Relaxed structures from a DFT study of randomly placed P atoms on Si sites in CoSi (P213); 12.0 per 100 lattice sites, or 24% of the Si sites

They can include metastable forms, forms that only their symmetry keeps from distorting, and reference structures, such as a clean host or a free molecule. Many lattices were held, and may come from another functional. Learned potentials proposed many of the starting structures, and made any amorphous part.

A periodic cell (96 Co, 23 P and 73 Si atoms), relaxed in PBEsol with the lattice free:
192
Lattice="-0.0053 -8.773 -8.7753 0.0014 -8.7373 8.7397 -13.1434 -0.0029 -0.005" pbc="T T T"
Co -8.131 -8.117 -8.094
Co -3.729 -8.101 -8.102
Si -10.277 -8.124 -7.273
Si -5.892 -8.112 -7.292
Si -1.482 -8.09 -7.304
Co -11.621 -9.413 -5.954
Co -2.867 -9.414 -5.955
Si -8.053 -11.652 -5.887
Si -12.468 -11.63 -5.894
Co -7.242 -9.381 -5.94
Si -12.475 -7.267 -5.894
P -8.082 -7.269 -5.89
P -3.672 -7.315 -5.903
Co -10.307 -11.634 -5.071
Co -5.902 -11.601 -5.053
Co -1.598 -11.61 -5.123
Si -9.459 -9.506 -5.105
Si -5.098 -9.451 -5.082
Si -0.687 -9.47 -5.119
Si -0.704 -5.128 -5.091
Co -10.291 -7.253 -5.031
Co -1.586 -7.256 -5.047
Co -5.944 -7.214 -4.997
Si -9.456 -5.064 -5.03
P -5.125 -5.083 -5.041
Co -12.51 -12.496 -3.754
Co -8.116 -12.507 -3.756
Co -3.742 -12.461 -3.786
Co -8.113 -8.105 -3.763
Co -3.748 -8.086 -3.763
Si -11.66 -5.859 -3.767
Si -11.66 -10.289 -3.744
Si -7.271 -10.29 -3.718
Si -2.89 -10.265 -3.719
Co -12.516 -8.091 -3.719
Si -2.887 -5.875 -3.705
Co -8.107 -3.704 -3.707
Si -7.297 -5.857 -3.644
Co -5.014 -14.653 -2.855
Si -10.283 -12.476 -2.891
Si -5.883 -12.43 -2.88
Si -1.523 -12.421 -2.938
Co -9.432 -10.281 -2.864
Co -0.671 -10.272 -2.871
Co -5.04 -10.246 -2.851
P -10.228 -8.098 -2.942
P -5.873 -8.062 -2.887
P -1.515 -8.087 -2.923
Co -9.453 -5.971 -2.861
Co -0.669 -5.953 -2.859
Si -10.289 -3.701 -2.881
P -1.526 -3.684 -2.909
Co -0.623 -14.685 -2.83
Co -5.047 -5.928 -2.837
Si -5.898 -3.698 -2.845
Co -7.207 -13.778 -1.57
Co -2.822 -13.748 -1.557
Si -12.441 -11.611 -1.553
Si -8.084 -11.632 -1.559
Co -7.186 -9.361 -1.563
Co -2.808 -9.369 -1.584
Co -11.59 -9.336 -1.613
Co -11.632 -5.066 -1.578
Co -2.848 -4.982 -1.586
Si -3.693 -15.984 -1.534
Co -11.654 -13.84 -1.521
Si -3.71 -11.605 -1.513
Si -8.087 -7.251 -1.507
P -12.454 -7.24 -1.509
Si -3.67 -7.236 -1.496
Co -7.196 -5.051 -1.471
Si -12.44 -2.879 -1.505
Si -8.087 -2.9 -1.458
Si -3.714 -2.819 -1.511
Si -9.421 -13.83 -0.75
P -0.713 -13.795 -0.77
Co -10.352 -15.955 -0.676
Co -5.918 -15.953 -0.664
Co -1.496 -15.927 -0.708
Si -5.059 -13.79 -0.688
Si -0.674 -9.496 -0.68
Si -9.446 -9.447 -0.708
Si -5.021 -9.417 -0.679
Co -10.331 -7.237 -0.704
Co -1.484 -7.238 -0.718
Si -9.48 -5.088 -0.731
Si -0.676 -5.063 -0.703
P -5.024 -5.05 -0.7
Co -1.544 -2.872 -0.661
Si -9.44 -0.692 -0.682
Si -5.069 -0.678 -0.678
Si -0.697 -0.701 -0.695
Co -10.311 -11.616 -0.645
Co -1.528 -11.644 -0.645
Co -5.955 -11.547 -0.626
Co -5.911 -7.156 -0.644
Co -10.315 -2.868 -0.616
Co -5.908 -2.875 -0.628
Co -12.488 -16.806 0.571
Si -7.254 -14.63 0.643
Si -2.905 -14.647 0.638
Co -12.499 -12.521 0.623
Co -8.123 -12.474 0.63
Si -11.639 -10.232 0.618
Si -2.87 -10.221 0.635
Co -12.493 -8.1 0.591
Co -8.089 -8.123 0.642
Si -2.831 -5.895 0.636
Si -2.878 -1.474 0.638
P -11.62 -14.643 0.687
Co -3.702 -12.456 0.685
P -7.253 -10.237 0.676
Co -3.715 -8.07 0.668
Si -11.633 -5.898 0.678
P -7.293 -5.903 0.71
Co -8.147 -3.787 0.671
Co -12.488 -3.734 0.654
Co -3.711 -3.735 0.652
Si -11.656 -1.48 0.664
Si -7.253 -1.515 0.685
Co -9.43 -14.664 1.535
Co -0.644 -14.622 1.457
Si -5.9 -12.485 1.476
P -1.512 -12.465 1.472
P -10.197 -12.423 1.455
Co -0.634 -10.382 1.548
Co -9.378 -10.322 1.496
Co -5.037 -10.313 1.542
Si -10.272 -8.081 1.483
Si -5.88 -8.08 1.501
Si -1.472 -8.081 1.469
Co -9.396 -5.927 1.514
Co -5.016 -5.912 1.511
Co -0.651 -5.885 1.525
P -10.259 -3.695 1.496
Si -5.894 -3.687 1.518
P -1.47 -3.698 1.452
Co -9.416 -1.6 1.53
Co -0.668 -1.579 1.505
Co -5.01 -14.699 1.616
Co -5.001 -1.563 1.558
Co -11.593 -13.712 2.742
Co -7.228 -13.828 2.844
Co -2.871 -13.757 2.812
Co -7.226 -9.453 2.822
Co -11.632 -9.433 2.803
Co -2.863 -9.393 2.81
P -3.689 -7.228 2.845
Co -7.214 -5.06 2.795
Co -11.565 -4.995 2.793
Co -2.837 -4.98 2.791
Si -8.066 -11.659 2.871
P -12.452 -11.606 2.887
P -3.707 -11.583 2.86
Si -8.081 -7.283 2.887
Si -12.462 -7.246 2.85
P -3.719 -2.876 2.872
Co -10.334 -11.599 3.67
Co -5.909 -11.624 3.714
Co -1.571 -11.612 3.68
Si -9.477 -9.444 3.655
Si -5.086 -9.425 3.688
Si -0.714 -9.409 3.686
Co -10.311 -7.227 3.706
Co -5.895 -7.207 3.694
Co -1.59 -7.183 3.68
Si -9.424 -5.086 3.702
Si -5.079 -5.055 3.695
Si -0.67 -5.061 3.698
Co -12.561 -12.466 4.965
Co -3.744 -12.46 4.953
Si -2.902 -10.206 5.047
Co -8.079 -8.166 5.005
Co -12.505 -8.099 5.024
Co -3.74 -8.052 4.957
Si -11.613 -5.861 5.028
P -7.254 -10.264 5.061
Si -11.635 -10.242 5.06
Si -7.239 -5.89 5.056
Si -2.86 -5.829 5.068
Si -10.229 -8.081 5.85
Si -1.536 -8.051 5.839
Co -9.384 -10.307 5.898
Co -5.075 -10.275 5.885
Co -0.682 -10.328 5.899
Si -5.865 -8.021 5.884
Co -9.397 -5.933 5.907
Co -11.602 -9.37 7.191
Co -7.214 -9.409 7.184
Co -2.845 -9.356 7.187
P -12.436 -7.29 7.189
Si -8.069 -7.251 7.247

A periodic cell (96 Co, 23 P and 73 Si atoms), relaxed in PBEsol with the lattice free:
192
Lattice="4.3763 -8.773 4.392 13.155 4.3888 -0.0214 -0.0117 4.3597 13.1342" pbc="T T T"
Co 5.012 0.635 0.585
Si 10.263 2.862 0.687
Co 3.751 -1.532 1.493
Si 2.857 0.697 1.536
Si 7.256 0.688 1.501
Si 11.66 0.71 1.487
Co 8.106 2.841 1.5
Co 12.499 2.858 1.499
Si 5.059 -2.875 2.841
Co 10.318 -0.663 2.785
Co 14.739 -0.648 2.833
Si 13.823 1.49 2.832
Co 10.295 3.74 2.811
Si 9.446 -2.884 2.877
Co 1.534 -0.667 2.87
Co 5.93 -0.652 2.868
Si 5.055 1.502 2.89
Si 9.447 1.506 2.859
Si 3.703 -0.683 3.638
P 3.676 -5.087 3.706
P 8.038 -5.05 3.708
Co 2.838 -2.852 3.734
Co 11.591 -2.887 3.713
Co 16.022 -2.849 3.688
Si 8.11 -0.677 3.676
Si 12.462 -0.693 3.679
Co 7.221 1.545 3.739
Co 11.612 1.547 3.706
Si 8.08 3.691 3.681
Si 12.442 3.709 3.663
Co 7.188 -2.84 3.759
Co 2.805 1.566 3.823
Co 5 -8.165 5.028
Co 5.009 -3.759 5.001
Co 9.35 -3.781 5.008
Co 13.745 -3.776 4.973
P 1.484 -1.53 5.011
Si 10.246 -1.536 5.042
Si 14.619 -1.531 5.047
Co 0.688 0.622 5.043
Co 9.429 0.651 5.034
Co 13.818 0.678 5.022
Si 10.292 2.887 5.025
Si 5.882 -5.933 5.11
Si 10.252 -5.91 5.13
P 5.867 -1.517 5.071
Co 5.02 0.613 5.077
Si 5.907 2.883 5.065
Si 11.651 0.65 5.828
Co 3.708 -5.936 5.885
Co 8.088 -5.937 5.93
Si 2.879 -3.721 5.89
Si 7.22 -3.716 5.94
Si 11.6 -3.701 5.9
Si 15.982 -3.688 5.878
Co 8.063 -1.552 5.903
Co 12.481 -1.567 5.891
Co 3.721 -1.528 5.872
P 2.883 0.672 5.887
Si 7.28 0.68 5.865
Co 12.568 2.795 5.921
Si 11.651 5.047 5.867
Co 3.745 2.797 5.985
Co 8.153 2.831 5.983
Co 1.556 -0.689 7.149
Co 10.287 -5.039 7.239
Si 5.009 -2.92 7.248
Si 13.805 -2.894 7.241
Co 5.894 -0.666 7.22
Co 10.286 -0.642 7.19
Co 14.648 -0.629 7.19
P 5.129 1.455 7.249
P 9.509 1.472 7.225
Co 10.29 3.694 7.205
Si 5.024 -7.29 7.254
Co 5.893 -5.062 7.271
Si 9.411 -2.889 7.252
Si 0.664 1.47 7.281
P 13.818 1.462 7.271
Co 5.904 3.672 7.289
Si 12.436 -0.746 8.043
P 8.086 3.746 8.035
Si 3.647 -5.087 8.065
Si 8.08 -5.069 8.089
Co 2.771 -2.865 8.105
Co 11.572 -2.858 8.11
Co 15.966 -2.844 8.106
Si 3.667 -0.732 8.083
Si 8.086 -0.697 8.054
Co 2.888 1.539 8.071
Co 11.609 1.516 8.094
Co 7.236 1.575 8.086
P 3.642 3.712 8.068
Si 12.451 3.703 8.06
Co 11.607 5.921 8.1
Co 7.157 -2.809 8.157
Co 9.463 0.677 9.346
Co 5.027 -3.754 9.421
Co 9.395 -3.76 9.434
Co 13.782 -3.748 9.408
Si 10.244 -1.536 9.423
Si 14.635 -1.517 9.434
Co 13.743 0.644 9.379
Co 5.084 0.66 9.389
Si 10.293 2.906 9.449
Si 14.649 2.872 9.439
Co 9.399 5.015 9.364
Co 13.796 5.014 9.386
P 5.838 -5.861 9.451
P 5.87 -1.501 9.456
Si 1.488 2.843 9.459
P 5.902 2.897 9.473
Si 2.869 0.656 10.227
Si 7.321 0.688 10.213
P 11.646 0.681 10.249
Si 16.016 0.669 10.249
Co 8.071 2.885 10.224
Si 7.268 -3.692 10.283
Si 11.625 -3.705 10.258
Co 3.774 -1.571 10.281
Co 16.925 -1.566 10.269
Co 8.094 -1.529 10.316
Co 12.468 -1.514 10.298
Co 3.785 2.812 10.308
Co 12.489 2.789 10.291
Si 7.271 5.101 10.27
Si 11.643 5.069 10.256
Co 12.5 7.271 10.331
Co 5.946 -5.064 11.59
Si 9.474 -2.888 11.625
Si 13.844 -2.864 11.6
Co 5.941 -0.67 11.58
Co 14.696 -0.651 11.582
Co 10.298 -0.62 11.56
P 5.08 1.412 11.647
Si 9.417 1.544 11.576
Si 13.849 1.497 11.646
Co 1.57 3.701 11.631
Co 5.86 3.71 11.586
Co 10.307 3.718 11.611
Co 14.712 3.717 11.568
Si 9.476 5.865 11.61
Si 13.864 5.859 11.601
Si 5.044 -2.928 11.652
Si 3.665 -0.739 12.447
P 8.104 -0.695 12.418
Si 16.851 -0.721 12.434
Co 7.189 1.505 12.438
Si 8.037 3.696 12.411
Si 12.485 3.695 12.42
Co 11.609 -2.872 12.486
Co 7.209 -2.793 12.535
Si 12.466 -0.694 12.471
Co 2.907 1.531 12.456
Co 11.569 1.548 12.468
Co 15.997 1.51 12.525
P 3.661 3.659 12.462
Co 11.625 5.945 12.468
Co 7.19 5.951 12.463
P 12.457 8.04 12.466
Co 9.377 0.636 13.735
Co 9.388 -3.78 13.796
Co 5.006 -3.743 13.828
Si 10.287 -1.509 13.799
Si 14.64 -1.54 13.816
Co 5.053 0.57 13.757
Co 13.82 0.638 13.794
Si 5.928 2.862 13.846
P 10.262 2.872 13.801
Si 14.628 2.881 13.804
Co 9.408 4.984 13.752
Co 13.803 5.02 13.753
P 5.857 -1.535 13.875
Si 1.507 2.822 13.85
Si 2.871 0.673 14.613
Si 7.256 0.712 14.648
Si 11.62 0.66 14.615
P 16.022 0.689 14.614
Co 8.155 2.827 14.647
Co 12.455 2.821 14.645
Si 7.234 -3.727 14.66
Co 3.75 -1.587 14.725
Co 8.108 -1.543 14.709
Co 12.506 -1.525 14.74
P 9.473 -2.903 15.995
Co 5.93 -0.693 15.987
Co 10.266 -0.708 15.995
Co 14.739 -0.633 15.969
Si 13.811 1.518 15.994
Si 5.112 -2.919 16.064
P 12.414 -0.707 16.827
Co 7.283 -2.856 16.865

A periodic cell (96 Co, 23 P and 73 Si atoms), relaxed in PBEsol with the lattice free:
192
Lattice="-0.0038 -8.7577 -8.7605 -0.0143 -8.7554 8.7582 -13.1409 -4.3918 0.0073" pbc="T T T"
Co -12.453 -12.495 -8.106
Si -2.869 -10.275 -8.096
P -10.271 -12.446 -7.26
Si -1.504 -8.079 -7.263
Co -5.032 -10.281 -7.212
Co -0.64 -10.294 -7.223
Co -7.228 -13.766 -5.923
Co -11.562 -13.749 -5.94
Si -12.504 -11.639 -5.882
Si -8.082 -11.621 -5.878
Si -3.703 -11.631 -5.879
Co -7.192 -9.37 -5.91
Co -2.814 -9.423 -5.927
Si -3.66 -7.294 -5.907
Si -9.429 -13.847 -5.06
Si -9.446 -9.423 -5.097
Si -0.665 -9.435 -5.057
Co -5.903 -7.194 -5.06
Si -5.099 -13.783 -5.037
Co -10.334 -11.578 -4.997
Co -1.529 -11.625 -5.032
Co -5.966 -11.545 -4.974
Si -5.013 -9.437 -5.046
Co -1.558 -7.19 -4.998
Co -12.522 -16.917 -3.763
Si -11.647 -14.67 -3.717
Si -7.249 -14.627 -3.714
Si -2.895 -14.637 -3.654
Co -12.443 -12.453 -3.698
Co -8.143 -12.46 -3.707
Co -3.742 -12.487 -3.731
P -7.267 -10.255 -3.666
Si -2.865 -10.268 -3.691
P -11.689 -10.229 -3.714
Co -12.484 -8.088 -3.744
Co -8.087 -8.147 -3.695
Co -3.689 -8.079 -3.723
P -2.852 -5.889 -3.672
Si -10.298 -16.831 -2.905
Co -0.651 -14.669 -2.876
P -10.255 -12.494 -2.876
Si -1.52 -12.434 -2.851
Co -9.44 -10.336 -2.871
Si -10.253 -8.12 -2.893
Si -5.839 -8.054 -2.889
Si -1.478 -8.084 -2.877
Co -4.985 -5.904 -2.885
Si -1.527 -3.663 -2.916
Co -9.404 -14.67 -2.817
Co -5.048 -14.694 -2.822
Si -5.885 -12.467 -2.835
Co -5.05 -10.281 -2.831
Co -0.627 -10.29 -2.82
Co -0.665 -5.895 -2.844
Co -11.674 -9.416 -1.587
Co -7.245 -9.4 -1.555
Co -11.57 -18.178 -1.503
Co -7.285 -18.159 -1.507
Si -12.432 -16.05 -1.507
P -8.065 -16 -1.508
Si -3.709 -16.017 -1.501
Co -11.603 -13.796 -1.546
Co -7.245 -13.821 -1.521
Co -2.846 -13.772 -1.53
Si -12.486 -11.658 -1.477
Si -8.09 -11.66 -1.489
Si -3.711 -11.619 -1.503
Co -2.786 -9.388 -1.515
P -12.448 -7.266 -1.478
P -8.076 -7.278 -1.505
Si -3.709 -7.274 -1.49
Co -7.262 -5.059 -1.546
Co -2.805 -5.067 -1.524
Si -3.68 -2.891 -1.521
Si -5.083 -18.231 -0.715
Co -10.246 -16.029 -0.668
Co -1.555 -15.97 -0.652
Si -5.082 -13.828 -0.681
Si -0.692 -13.811 -0.688
Co -10.327 -11.636 -0.684
Si -9.508 -9.49 -0.704
P -0.667 -9.486 -0.711
Si -5.036 -9.404 -0.688
Co -10.325 -7.268 -0.68
Co -5.957 -7.209 -0.664
Si -9.478 -5.109 -0.68
Si -5.097 -5.065 -0.702
P -0.694 -5.106 -0.7
Co -5.972 -2.855 -0.665
Co -1.493 -2.878 -0.68
P -9.488 -18.215 -0.646
Co -5.977 -15.996 -0.619
Si -9.443 -13.825 -0.638
Co -5.963 -11.55 -0.634
Co -1.533 -11.55 -0.642
Co -1.544 -7.192 -0.562
Co -8.116 -16.883 0.627
Co -3.796 -16.885 0.644
Co -3.762 -12.491 0.642
Co -12.528 -8.175 0.599
Co -8.121 -8.142 0.591
Co -3.73 -3.756 0.635
Co -8.153 -3.727 0.637
Si -11.701 -19.014 0.708
Si -7.253 -19.038 0.725
Co -12.507 -16.85 0.692
Si -11.603 -14.668 0.671
Si -7.277 -14.606 0.712
Si -2.902 -14.65 0.682
Co -12.543 -12.532 0.677
Co -8.098 -12.437 0.696
Si -11.613 -10.302 0.686
Si -2.933 -10.274 0.689
P -7.266 -10.235 0.664
Co -3.698 -8.045 0.713
Si -11.64 -5.921 0.696
Si -7.253 -5.876 0.715
P -2.931 -5.842 0.689
Co -9.454 -19.08 1.524
Si -10.27 -16.833 1.523
P -5.899 -16.832 1.497
Co -0.694 -14.67 1.542
Si -10.279 -12.492 1.489
Si -5.876 -12.465 1.479
Si -1.569 -12.461 1.484
Co -5.091 -10.28 1.521
Co -0.664 -10.27 1.529
Si -10.278 -8.11 1.506
Si -5.908 -8.06 1.504
P -1.502 -8.098 1.519
Co -9.423 -5.92 1.531
Si -5.882 -3.681 1.524
Si -1.515 -3.652 1.51
Co -9.413 -14.685 1.561
Co -5.063 -14.709 1.567
Co -9.367 -10.337 1.55
Co -0.662 -5.957 1.576
Co -4.991 -5.926 1.574
P -12.505 -16.026 2.846
Co -7.256 -9.451 2.816
Co -2.864 -9.349 2.825
Co -2.83 -5.069 2.824
Co -11.653 -18.141 2.87
Si -8.118 -16.007 2.903
Co -11.645 -13.81 2.872
Co -7.232 -13.755 2.864
Co -2.916 -13.802 2.868
P -12.39 -11.67 2.886
P -8.091 -11.653 2.924
Si -3.714 -11.599 2.851
Co -11.642 -9.477 2.851
Si -12.439 -7.256 2.852
Si -8.082 -7.263 2.869
P -3.738 -7.252 2.942
Si -9.454 -13.84 3.711
P -5.111 -13.829 3.659
Si -0.74 -13.799 3.667
Co -10.283 -11.608 3.72
Co -5.967 -11.64 3.716
Co -1.537 -11.586 3.688
Si -5.104 -9.479 3.698
Si -9.461 -9.426 3.72
Si -0.739 -9.44 3.717
Co -10.309 -7.229 3.714
Co -5.913 -7.224 3.723
Co -1.542 -7.198 3.683
P -0.717 -5.051 3.691
Co -10.399 -15.958 3.751
Co -12.479 -12.493 4.988
Co -3.746 -12.547 4.982
Si -2.886 -10.271 5.05
Co -3.741 -8.102 4.997
Si -7.277 -14.651 5.059
P -11.633 -14.6 5.076
Co -8.126 -12.472 5.05
Si -11.593 -10.276 5.114
Si -7.248 -10.237 5.079
Co -8.114 -8.093 5.066
Co -9.429 -14.728 5.932
Si -10.28 -12.454 5.9
Si -5.888 -12.467 5.888
Co -5.037 -10.326 5.91
Co -0.589 -10.315 5.921
Si -5.879 -8.095 5.884
Si -1.508 -8.065 5.875
Co -9.376 -10.322 6.02
Co -11.62 -13.834 7.197
Co -2.839 -9.415 7.196
P -8.065 -11.693 7.262
Si -12.466 -11.639 7.259
Co -10.287 -11.599 8.138
Si -0.707 -9.418 8.086
